Relaxed point defects in Cu2SnMgTe4 (I-4)

Each is one defect in a periodic cell, named by the atoms that it adds and removes. Nearby atoms may have rearranged, and its site needn't be the most stable one. Unless it was free, the lattice is the bulk crystal's, which may come from another functional.

One interstitial H atom (Cu12HMg6Sn6Te24, charge +1), loosely relaxed in r2SCAN:
49
Lattice="3.1056 -9.3168 -6.2113 3.1056 9.3168 -6.2113 9.3168 -3.1056 6.2113" pbc="T T T"
Cu 6.201 -3.11 -9.338
Te 4.66 -4.475 -7.791
Te 7.767 -1.753 -7.821
Te 4.626 1.745 -7.824
Sn 6.09 -0.1 -6.32
Sn 6.196 -6.206 -6.201
Cu 3.111 -3.117 -6.216
Cu 9.281 -3.142 -6.249
Cu 3.111 3.087 -6.196
Te 7.747 1.788 -4.879
Te 10.658 -1.571 -4.705
Te 4.471 4.658 -4.653
Te 4.467 -7.772 -4.638
Te 7.963 -4.674 -4.642
Te 14.153 -4.643 -4.633
Te 4.449 -1.582 -4.61
H 8.579 0.63 -3.834
Mg 6.215 -9.304 -3.119
Cu 3.113 -6.213 -3.114
Cu 9.341 -6.205 -3.104
Mg 6.235 -3.13 -3.13
Mg 12.387 -3.105 -3.137
Cu 3.103 -0.005 -3.093
Mg 6.12 3.182 -2.992
Cu 9.61 -0.288 -2.797
Te 10.872 -11.04 -1.558
Te 7.779 -7.578 -1.595
Te 4.642 -4.815 -1.589
Te 10.881 -4.841 -1.568
Te 1.548 -1.362 -1.565
Te 7.791 4.854 -1.575
Te 7.733 -1.414 -1.521
Te 4.642 1.358 -1.547
Te 10.925 1.437 -1.521
Cu 6.292 -6.123 -0.078
Cu 12.42 -12.418 0
Sn 9.331 -9.29 -0.004
Sn 3.108 -3.08 0.01
Sn 9.354 -3.118 0.027
Cu 6.205 0.011 0.02
Sn 9.297 3.117 0.041
Te 11.064 -7.759 1.585
Te 7.594 -4.644 1.586
Te 4.849 -1.548 1.591
Te 11.069 -1.547 1.592
Te 7.577 1.537 1.588
Mg 9.345 -6.189 3.089
Cu 6.232 -3.084 3.11
Mg 9.322 -0.004 3.115

One interstitial H atom (Cu12HMg6Sn6Te24, charge -1), loosely relaxed in r2SCAN:
49
Lattice="3.1056 -9.3168 -6.2113 3.1056 9.3168 -6.2113 9.3168 -3.1056 6.2113" pbc="T T T"
Cu 6.263 -3.009 -9.424
Mg 9.314 -0.007 -9.306
Cu 6.243 3.043 -9.312
Te 4.301 -4.095 -8.103
Te 7.79 -1.77 -7.771
Te 4.652 1.703 -7.777
Sn 6.103 -6.077 -6.407
Cu 9.316 -3.165 -6.179
Sn 6.219 -0.034 -6.212
Sn 12.422 -0.002 -6.191
Sn 6.213 6.203 -6.206
Te 14.224 -4.561 -4.77
Te 4.562 -7.768 -4.631
Te 7.949 -4.735 -4.636
Te 4.51 -1.581 -4.601
Te 10.704 -1.6 -4.631
Te 7.96 1.535 -4.648
Te 4.483 4.628 -4.632
Cu 9.343 -6.238 -3.091
Mg 6.271 -3.171 -3.129
Mg 12.462 -3.159 -3.123
Cu 3.155 0.004 -3.093
Cu 9.324 -0.031 -3.114
Mg 6.206 3.042 -3.083
Mg 12.419 3.099 -3.099
Cu 9.335 6.207 -3.088
H 12.543 -6.216 -2.857
Te 10.885 -11.012 -1.592
Te 7.771 -7.588 -1.563
Te 4.657 -4.852 -1.573
Te 1.575 -1.378 -1.6
Te 7.726 -1.366 -1.582
Te 10.862 1.361 -1.571
Te 7.76 4.826 -1.59
Te 10.843 -4.806 -1.546
Te 4.686 1.347 -1.538
Cu 0.088 0.096 -0.06
Cu 6.215 -6.211 -0.002
Sn 9.286 -3.07 -0.015
Cu 6.179 -0.058 -0.006
Cu 12.415 -0.019 0.004
Sn 9.314 3.112 0.011
Cu 12.336 -6.141 0.138
Te 7.516 1.53 1.502
Te 11.061 -7.795 1.624
Te 7.586 -4.661 1.574
Te 4.84 -1.572 1.6
Te 11.055 -1.57 1.594
Mg 9.266 0.01 3.016

One interstitial H atom (Cu12HMg6Sn6Te24, atomic moments summing to 0.7 μB), loosely relaxed in r2SCAN:
49
Lattice="3.1056 -9.3168 -6.2113 3.1056 9.3168 -6.2113 9.3168 -3.1056 6.2113" pbc="T T T"
Cu 6.212 -3.115 -9.347
Te 7.832 -1.806 -7.85
Te 4.666 -4.469 -7.795
Te 4.59 1.79 -7.846
Sn 6.09 -0.112 -6.348
Sn 6.194 -6.212 -6.202
Cu 9.278 -3.163 -6.23
Cu 15.508 -3.107 -6.193
Cu 3.111 3.083 -6.185
Sn 6.207 6.229 -6.196
Te 7.75 1.837 -4.865
Te 10.643 -1.581 -4.7
Te 4.462 -7.777 -4.626
Te 7.957 -4.678 -4.627
Te 14.146 -4.643 -4.613
Te 4.422 -1.622 -4.577
Te 4.468 4.639 -4.647
H 8.562 0.617 -3.853
Mg 6.22 -9.318 -3.112
Cu 3.1 -6.199 -3.131
Cu 9.352 -6.212 -3.112
Mg 6.22 -3.127 -3.122
Mg 12.391 -3.081 -3.131
Cu 3.095 -0.015 -3.091
Mg 6.136 3.19 -2.986
Cu 9.602 -0.277 -2.807
Te 10.873 -11.042 -1.552
Te 7.778 -7.572 -1.596
Te 4.643 -4.825 -1.581
Te 10.89 -4.838 -1.58
Te 4.646 1.357 -1.555
Te 7.776 4.884 -1.572
Te 1.534 -1.355 -1.546
Te 7.73 -1.405 -1.53
Te 10.949 1.419 -1.52
Cu 6.306 -6.113 -0.074
Sn 9.32 -9.293 0.006
Cu 12.427 -6.221 -0.02
Sn 9.355 -3.117 0.024
Cu 6.21 0.02 0.012
Sn 9.303 3.121 0.013
Te 11.065 -7.738 1.562
Te 7.6 -4.643 1.604
Te 4.858 -1.534 1.572
Te 11.074 -1.544 1.598
Te 7.59 1.525 1.589
Mg 9.354 -6.194 3.098
Cu 6.226 -3.073 3.102
Mg 9.328 -0.006 3.122
